Relaxed surfaces of HgV2O6 (C2/m)

Miller indices refer to the conventional cell with roughly a = 9.7 Å, b = 3.6 Å, c = 6.9 Å, beta = 110.0°. A slab's termination, or an adsorbate's site, needn't be the most stable one. Unless it was free, the lattice is the bulk crystal's, which may come from another functional.

A (201) slab with H2O added as an adsorbate (2 H, 4 Hg, 25 O and 8 V atoms), relaxed in r2SCAN+U with the first 14 atoms held:
39
Lattice="7.2072 0 0 -1.8018 9.2622 0 0 0 21.2404" pbc="T T F"
O -0.006 2.732 5.677
O 3.607 2.733 5.678
O 0 7.73 6.908
O 3.604 7.73 6.911
V -0.002 2.4 7.211
V 3.603 2.4 7.211
O -0.004 0.395 7.507
O 3.601 0.395 7.506
Hg -0.004 5.823 7.518
Hg 3.599 5.823 7.52
O 1.799 1.893 7.556
O 5.402 1.895 7.565
V -0.006 9.193 7.822
V 3.598 9.193 7.825
O -0.006 3.915 8.081
O 3.591 3.914 8.083
O 1.796 6.297 9.348
O 5.41 6.256 9.366
O -0.006 8.821 9.396
O 3.598 8.8 9.388
O -0.034 1.944 10.621
O 3.644 1.925 10.693
V 1.802 5.895 10.911
V 5.408 5.887 10.939
O 1.802 3.919 11.134
Hg 7.204 0.009 11.203
O 0.007 5.42 11.244
O 3.596 5.421 11.233
Hg 3.603 0.006 11.263
O 5.408 3.938 11.291
V 0.011 3.416 11.525
V 3.591 3.429 11.555
O 1.801 7.342 11.846
O 5.394 7.347 11.841
O 0.118 3.023 13.059
O 3.498 3.103 13.097
O 1.693 0.605 13.222
H 1.491 1.519 13.481
H 1.619 0.069 14.017

A (201) slab with H2O added as an adsorbate (2 H, 4 Hg, 25 O and 8 V atoms), relaxed in r2SCAN+U with the first 14 atoms held:
39
Lattice="7.2072 0 0 -1.8018 9.2622 0 0 0 21.2404" pbc="T T F"
O -0.006 2.732 5.677
O 3.607 2.733 5.678
O 0 7.73 6.908
O 3.604 7.73 6.911
V -0.002 2.4 7.211
V 3.603 2.4 7.211
O -0.004 0.395 7.507
O 3.601 0.395 7.506
Hg -0.004 5.823 7.518
Hg 3.599 5.823 7.52
O 1.799 1.893 7.556
O 5.402 1.895 7.565
V -0.006 9.193 7.822
V 3.598 9.193 7.825
O -0.009 3.915 8.082
O 3.593 3.917 8.083
O 5.411 6.301 9.356
O -0.016 8.805 9.388
O 3.607 8.795 9.388
O 1.785 6.283 9.459
O 3.631 1.946 10.479
O -0.031 1.882 10.608
V 5.404 5.897 10.92
O 1.784 3.887 11.032
V 1.792 5.935 11.037
Hg 3.602 0.07 11.141
O 5.403 3.925 11.088
Hg 5.389 9.247 11.22
O -0.019 5.434 11.281
O 3.606 5.427 11.25
V 0 3.415 11.44
V 3.579 3.427 11.393
O 1.786 7.469 11.827
O 5.392 7.352 11.855
O 3.551 3.058 12.933
O 0.015 3.106 12.989
O 1.84 5.372 13.474
H 2.466 4.656 13.651
H 0.995 4.995 13.745

A (201) slab with NH3 added as an adsorbate (3 H, 4 Hg, 1 N, 24 O and 8 V atoms), relaxed in r2SCAN+U with the first 14 atoms held:
40
Lattice="7.2072 0 0 -1.8018 9.2622 0 0 0 21.2404" pbc="T T F"
O -0.006 2.732 5.677
O 3.607 2.733 5.678
O 0 7.73 6.908
O 3.604 7.73 6.911
V -0.002 2.4 7.211
V 3.603 2.4 7.211
O -0.004 0.395 7.507
O 3.601 0.395 7.506
Hg -0.004 5.823 7.518
Hg 3.599 5.823 7.52
O 1.799 1.893 7.556
O 5.402 1.895 7.565
V -0.006 9.193 7.822
V 3.598 9.193 7.825
O -0.007 3.914 8.081
O 3.593 3.915 8.083
O 1.793 6.294 9.345
O 5.425 6.273 9.355
O -0.006 8.813 9.395
O 3.592 8.806 9.391
O -0.005 1.924 10.61
O 3.623 1.946 10.628
V 1.811 5.89 10.911
V 5.418 5.891 10.922
O 1.805 3.923 11.166
O 5.425 3.93 11.218
O 0.006 5.419 11.248
O 3.618 5.418 11.211
Hg 5.375 9.26 11.159
Hg 3.495 0.024 11.297
V 0.018 3.41 11.515
V 3.615 3.422 11.514
O 1.814 7.317 11.849
O 5.406 7.363 11.832
O 0.064 3.012 13.047
O 3.589 3.062 13.056
N 2.166 0.571 13.464
H 1.471 1.315 13.453
H -0.041 9.005 13.884
H 2.907 0.907 14.07

A (201) slab (4 Hg, 24 O and 8 V atoms), relaxed in r2SCAN+U with the first 14 atoms held:
36
Lattice="7.2072 0 0 -1.8018 9.2622 0 0 0 21.2404" pbc="T T F"
O -0.006 2.732 5.677
O 3.607 2.733 5.678
O 0 7.73 6.908
O 3.604 7.73 6.911
V -0.002 2.4 7.211
V 3.603 2.4 7.211
O -0.004 0.395 7.507
O 3.601 0.395 7.506
Hg -0.004 5.823 7.518
Hg 3.599 5.823 7.52
O 1.799 1.893 7.556
O 5.402 1.895 7.565
V -0.006 9.193 7.822
V 3.598 9.193 7.825
O -0.008 3.914 8.081
O 3.592 3.914 8.083
O 1.796 6.284 9.357
O 5.403 6.277 9.356
O -0.005 8.809 9.39
O 3.597 8.809 9.393
O 0 1.92 10.678
O 3.603 1.92 10.678
V 1.796 5.901 10.926
V 5.402 5.899 10.925
Hg 3.596 0.01 11.235
Hg 7.202 0.01 11.235
O 1.795 3.938 11.197
O 5.399 3.939 11.202
O -0.006 5.436 11.244
O 3.597 5.437 11.241
V -0.006 3.435 11.549
V 3.594 3.435 11.548
O 1.791 7.364 11.839
O 5.396 7.364 11.836
O -0.002 3.104 13.084
O 3.59 3.104 13.082
